Relaxed structures from a DFT study of a single Ir adatom on Ir(111) with Zr in a quarter of its top layer

They can include metastable forms and reference structures, such as a clean host or a free molecule. Learned potentials proposed many of the starting structures, and made any amorphous part.

A clean slab (Ir60Zr4), relaxed in r2SCAN+rVV10 with the first 32 atoms held:
64
Lattice="10.8442 0 0 5.4221 9.3913 0 0 0 22.1" pbc="T T F"
Ir 1.355 0.783 2
Ir 4.067 0.783 2
Ir 6.778 0.783 2
Ir 9.489 0.783 2
Ir 2.711 3.13 2
Ir 5.422 3.13 2
Ir 8.133 3.13 2
Ir 10.844 3.13 2
Ir 4.067 5.478 2
Ir 6.778 5.478 2
Ir 9.489 5.478 2
Ir 12.2 5.478 2
Ir 5.422 7.826 2
Ir 8.133 7.826 2
Ir 10.844 7.826 2
Ir 13.555 7.826 2
Ir 2.711 1.565 4.214
Ir 5.422 1.565 4.214
Ir 8.133 1.565 4.214
Ir 10.844 1.565 4.214
Ir 4.067 3.913 4.214
Ir 6.778 3.913 4.214
Ir 9.489 3.913 4.214
Ir 12.2 3.913 4.214
Ir 5.422 6.261 4.214
Ir 8.133 6.261 4.214
Ir 10.844 6.261 4.214
Ir 13.555 6.261 4.214
Ir 6.778 8.609 4.214
Ir 9.489 8.609 4.214
Ir 12.2 8.609 4.214
Ir 14.911 8.609 4.214
Ir 0.003 0.002 6.404
Ir 2.708 0.002 6.404
Ir 5.425 0.002 6.404
Ir 8.13 0.002 6.404
Ir 1.355 2.345 6.404
Ir 4.067 2.348 6.444
Ir 6.778 2.345 6.404
Ir 9.489 2.348 6.444
Ir 2.714 4.697 6.404
Ir 5.419 4.697 6.404
Ir 8.136 4.697 6.404
Ir 10.841 4.697 6.404
Ir 4.067 7.04 6.404
Ir 6.778 7.043 6.444
Ir 9.489 7.04 6.404
Ir 12.2 7.043 6.444
Ir 4.067 0.81 8.575
Ir 9.489 0.81 8.575
Ir 2.735 3.117 8.575
Ir 5.398 3.117 8.575
Ir 8.157 3.117 8.575
Ir 10.82 3.117 8.575
Ir 6.778 5.506 8.575
Ir 12.2 5.506 8.575
Ir 5.446 7.812 8.575
Ir 8.109 7.812 8.575
Ir 10.868 7.812 8.575
Ir 13.531 7.812 8.575
Zr 1.355 0.783 8.937
Zr 6.778 0.783 8.937
Zr 4.067 5.478 8.937
Zr 9.489 5.478 8.937

A clean slab (Ir60Zr4), relaxed in PBEsol with the first 32 atoms held:
64
Lattice="10.834 0 0 5.417 9.3825 0 0 0 22.0792" pbc="T T F"
Ir 1.354 0.782 1.998
Ir 4.063 0.782 1.998
Ir 6.771 0.782 1.998
Ir 9.48 0.782 1.998
Ir 2.708 3.127 1.998
Ir 5.417 3.127 1.998
Ir 8.126 3.127 1.998
Ir 10.834 3.127 1.998
Ir 4.063 5.473 1.998
Ir 6.771 5.473 1.998
Ir 9.48 5.473 1.998
Ir 12.188 5.473 1.998
Ir 5.417 7.819 1.998
Ir 8.126 7.819 1.998
Ir 10.834 7.819 1.998
Ir 13.543 7.819 1.998
Ir 2.708 1.564 4.21
Ir 5.417 1.564 4.21
Ir 8.126 1.564 4.21
Ir 10.834 1.564 4.21
Ir 4.063 3.909 4.21
Ir 6.771 3.909 4.21
Ir 9.48 3.909 4.21
Ir 12.188 3.909 4.21
Ir 5.417 6.255 4.21
Ir 8.126 6.255 4.21
Ir 10.834 6.255 4.21
Ir 13.543 6.255 4.21
Ir 6.771 8.601 4.21
Ir 9.48 8.601 4.21
Ir 12.188 8.601 4.21
Ir 14.897 8.601 4.21
Ir 0.004 0.002 6.397
Ir 2.705 0.002 6.397
Ir 5.421 0.002 6.397
Ir 8.122 0.002 6.397
Ir 1.354 2.341 6.397
Ir 4.063 2.346 6.434
Ir 6.771 2.341 6.397
Ir 9.48 2.346 6.434
Ir 2.712 4.693 6.397
Ir 5.413 4.693 6.397
Ir 8.129 4.693 6.397
Ir 10.83 4.693 6.397
Ir 4.063 7.033 6.397
Ir 6.771 7.037 6.434
Ir 9.48 7.033 6.397
Ir 12.188 7.037 6.434
Ir 4.063 0.806 8.564
Ir 9.48 0.806 8.564
Ir 2.73 3.115 8.564
Ir 5.396 3.115 8.564
Ir 8.147 3.115 8.564
Ir 10.813 3.115 8.564
Ir 6.771 5.498 8.564
Ir 12.188 5.498 8.564
Ir 5.438 7.807 8.564
Ir 8.104 7.807 8.564
Ir 10.855 7.807 8.564
Ir 13.521 7.807 8.564
Zr 1.354 0.782 8.906
Zr 6.771 0.782 8.906
Zr 4.063 5.473 8.906
Zr 9.48 5.473 8.906

A clean slab (Ir60Zr4), relaxed in RPBE with the first 32 atoms held:
64
Lattice="10.9924 0 0 5.4962 9.5197 0 0 0 22.4021" pbc="T T F"
Ir 1.374 0.793 2.027
Ir 4.122 0.793 2.027
Ir 6.87 0.793 2.027
Ir 9.618 0.793 2.027
Ir 2.748 3.173 2.027
Ir 5.496 3.173 2.027
Ir 8.244 3.173 2.027
Ir 10.992 3.173 2.027
Ir 4.122 5.553 2.027
Ir 6.87 5.553 2.027
Ir 9.618 5.553 2.027
Ir 12.366 5.553 2.027
Ir 5.496 7.933 2.027
Ir 8.244 7.933 2.027
Ir 10.992 7.933 2.027
Ir 13.741 7.933 2.027
Ir 2.748 1.587 4.271
Ir 5.496 1.587 4.271
Ir 8.244 1.587 4.271
Ir 10.992 1.587 4.271
Ir 4.122 3.967 4.271
Ir 6.87 3.967 4.271
Ir 9.618 3.967 4.271
Ir 12.367 3.967 4.271
Ir 5.496 6.346 4.271
Ir 8.244 6.346 4.271
Ir 10.992 6.346 4.271
Ir 13.741 6.346 4.271
Ir 6.87 8.726 4.271
Ir 9.618 8.726 4.271
Ir 12.366 8.726 4.271
Ir 15.115 8.726 4.271
Ir 0.004 0.002 6.488
Ir 2.744 0.002 6.488
Ir 5.5 0.002 6.488
Ir 8.24 0.002 6.488
Ir 1.374 2.375 6.488
Ir 4.122 2.38 6.528
Ir 6.87 2.375 6.488
Ir 9.618 2.38 6.528
Ir 2.752 4.762 6.488
Ir 5.492 4.762 6.488
Ir 8.248 4.762 6.488
Ir 10.988 4.762 6.488
Ir 4.122 7.135 6.488
Ir 6.87 7.14 6.528
Ir 9.618 7.135 6.488
Ir 12.367 7.14 6.528
Ir 4.122 0.82 8.69
Ir 9.618 0.82 8.69
Ir 2.771 3.16 8.69
Ir 5.473 3.16 8.69
Ir 8.267 3.16 8.69
Ir 10.969 3.16 8.69
Ir 6.87 5.58 8.69
Ir 12.367 5.58 8.69
Ir 5.519 7.92 8.69
Ir 8.221 7.92 8.69
Ir 11.015 7.92 8.69
Ir 13.717 7.92 8.69
Zr 1.374 0.793 9.025
Zr 6.87 0.793 9.025
Zr 4.122 5.553 9.025
Zr 9.618 5.553 9.025
